Relaxed structures from a DFT study of the reaction Zn (adatom) + Ga (top layer) → Zn (top layer) + Ga (adatom) (an adatom's exchange into the top layer) on clean GaN(11-20)

They can include metastable forms and reference structures, such as a clean host or a free molecule. Learned potentials proposed many of the starting structures, and made any amorphous part.

A slab (Ga40H16N40Zn), relaxed in r2SCAN+rVV10 with the first 32 atoms held:
97
Lattice="11.0051 0 0 0 10.3482 0 0 0 22.5" pbc="T T F"
H 3.844 2.071 6
H 9.347 2.071 6
H 1.658 4.658 6
H 7.161 4.658 6
H 3.844 7.245 6
H 9.347 7.245 6
H 1.658 9.832 6
H 7.161 9.832 6
H 1.394 2.281 6.458
H 6.897 2.281 6.458
H 4.109 4.868 6.458
H 9.611 4.868 6.458
H 1.394 7.455 6.458
H 6.897 7.455 6.458
H 4.109 10.042 6.458
H 9.611 10.042 6.458
Ga 0.917 0 7.284
Ga 6.42 0 7.284
N 0.917 1.949 7.284
N 6.42 1.949 7.284
Ga 4.585 2.587 7.284
Ga 10.088 2.587 7.284
N 4.585 4.536 7.284
N 10.088 4.536 7.284
Ga 0.917 5.174 7.284
Ga 6.42 5.174 7.284
N 0.917 7.123 7.284
N 6.42 7.123 7.284
Ga 4.585 7.761 7.284
Ga 10.088 7.761 7.284
N 4.585 9.71 7.284
N 10.088 9.71 7.284
Ga 3.643 0.024 8.867
Ga 9.147 0.027 8.87
N 3.686 1.968 8.89
N 9.188 1.972 8.891
Ga 1.855 2.615 8.87
Ga 7.359 2.617 8.87
N 1.816 4.559 8.89
N 7.318 4.56 8.891
Ga 3.647 5.207 8.868
Ga 9.148 5.202 8.87
N 9.185 7.147 8.886
N 3.689 7.151 8.883
Ga 1.857 7.786 8.87
Ga 7.354 7.783 8.877
N 1.811 9.735 8.9
N 7.317 9.732 8.893
Ga 4.603 2.626 10.448
N 4.571 4.565 10.448
N 0.922 7.156 10.446
Ga 0.887 0.03 10.47
Ga 6.414 0.03 10.459
N 0.931 1.979 10.456
N 6.439 1.978 10.461
Ga 10.097 2.617 10.46
N 10.069 4.565 10.457
Ga 0.901 5.205 10.457
Ga 6.409 5.203 10.465
N 6.441 7.153 10.467
Ga 4.596 7.77 10.473
Ga 10.095 7.79 10.454
N 4.578 9.734 10.463
N 10.055 9.743 10.466
Ga 3.638 0.034 12.028
N 3.643 7.136 12.022
Ga 9.147 0.018 12.115
N 3.67 1.972 12.061
N 9.17 1.964 12.075
Ga 1.844 2.613 12.094
Ga 7.357 2.617 12.102
N 1.832 4.554 12.066
N 7.334 4.553 12.071
Ga 3.651 5.216 12.087
Ga 9.15 5.202 12.099
N 9.185 7.145 12.058
Ga 1.855 7.773 12.083
Ga 7.35 7.761 12.135
N 1.827 9.733 12.082
N 7.309 9.721 12.088
Ga 10.267 2.744 13.44
Ga 4.775 2.766 13.418
Ga 0.743 5.326 13.441
Ga 10.265 7.903 13.445
Ga 0.741 0.135 13.525
Ga 6.244 0.146 13.45
Ga 6.266 5.363 13.47
Zn 4.773 7.809 13.468
N 0.928 1.965 13.644
N 4.589 4.565 13.629
N 10.077 4.553 13.647
N 6.423 1.952 13.652
N 0.939 7.14 13.651
N 6.535 7.147 13.725
N 10.065 9.714 13.657
N 4.514 9.777 13.723
Ga 3.074 9.909 14.947
